Relaxed structures: P-3m1 AgScSe2(0001) on R-3m RbTbS2(0001)

2 cells of AgScSe2(0001) on 2 of RbTbS2(0001), with [2-1-10] along [11-20]; the film is strained by +4.5% and +4.5% in the plane and −3.4% along its normal. The learned potential PET-MAD placed the film on the substrate, for up to three pairs of terminations. DFT then relaxed up to 6 Å on each side of the interface, with the rest of the substrate held and the rest of the film rigid, and the same atoms of each slab alone.

The interface (8 Ag, 6 Rb, 12 S, 8 Sc, 16 Se and 6 Tb atoms), relaxed in r2SCAN+rVV10:
56
Lattice="-2.031 3.5177 0 -6.0929 -3.5177 0 0 0 61.44" pbc="T T F"
Rb -4.089 -0.016 6.75
S -6.089 -1.168 8.82
S -2.044 -1.178 8.794
Tb -2.019 1.179 10.244
Tb -4.086 -2.357 10.29
S -4.05 0.01 11.746
S -0.018 -0.007 11.745
Rb -6.093 -1.173 14.052
Rb -2.031 -1.173 14.052
S -4.062 -2.345 16.379
S -2.031 1.173 16.379
Tb -4.062 0 17.857
Tb 0 0 17.857
S -6.093 -1.173 19.335
S -2.031 -1.173 19.335
Rb -4.062 -2.345 21.662
Rb -2.031 1.173 21.662
S -4.038 0.017 23.99
S -0.013 -0.005 23.976
Tb -6.087 -1.165 25.461
Tb -2.041 -1.176 25.467
S -4.077 -2.35 26.877
S -2.026 1.179 26.964
Rb -4.17 -0.057 29.125
Ag -1.127 1.702 29.123
Se -6.312 -1.29 31.398
Se -2.189 -1.256 31.477
Sc -4.234 -2.434 32.846
Sc -2.234 1.062 32.874
Se -4.284 -0.122 34.328
Se -0.175 -0.094 34.359
Ag -6.275 1.058 36.027
Ag -2.213 1.058 36.027
Se -6.276 -1.286 37.728
Se -4.245 2.231 37.728
Sc -6.273 1.058 39.209
Sc -2.211 1.058 39.209
Se -4.242 -0.115 40.691
Se -2.211 3.403 40.691
Ag -6.275 1.058 42.392
Ag -2.213 1.058 42.392
Se -6.276 -1.286 44.093
Se -4.245 2.231 44.093
Sc -6.273 1.058 45.574
Sc -2.211 1.058 45.574
Se -4.242 -0.115 47.056
Se -2.211 3.403 47.056
Ag -6.275 1.058 48.757
Ag -2.213 1.058 48.757
Se -6.282 -1.288 50.426
Se -4.228 2.243 50.532
Sc -6.312 1.04 51.855
Sc -2.159 1.097 52.033
Se -4.221 -0.098 53.439
Se -2.213 3.408 53.425
Ag -6.274 1.065 54.67

The strained slab of P-3m1 AgScSe2(0001) alone (8 Ag, 8 Sc and 16 Se atoms), relaxed in r2SCAN+rVV10:
32
Lattice="-2.031 3.5177 0 -6.0929 -3.5177 0 0 0 38.4" pbc="T T F"
Ag -2.206 1.061 6.931
Se -6.277 -1.29 8.19
Se -4.257 2.222 8.164
Sc -6.31 1.036 9.569
Sc -2.174 1.078 9.759
Se -4.253 -0.122 11.086
Se -2.199 3.409 11.185
Ag -6.27 1.059 12.835
Ag -2.208 1.059 12.835
Se -6.27 -1.286 14.537
Se -4.239 2.232 14.537
Sc -6.268 1.059 16.017
Sc -2.206 1.059 16.017
Se -4.237 -0.114 17.5
Se -2.206 3.404 17.5
Ag -6.27 1.059 19.2
Ag -2.208 1.059 19.2
Se -6.27 -1.286 20.902
Se -4.239 2.232 20.902
Sc -6.268 1.059 22.383
Sc -2.206 1.059 22.383
Se -4.237 -0.114 23.865
Se -2.206 3.404 23.865
Ag -6.27 1.059 25.565
Ag -2.208 1.059 25.565
Se -6.276 -1.287 27.235
Se -4.222 2.244 27.34
Sc -6.307 1.04 28.663
Sc -2.154 1.097 28.841
Se -4.216 -0.097 30.247
Se -2.208 3.408 30.234
Ag -6.269 1.066 31.478
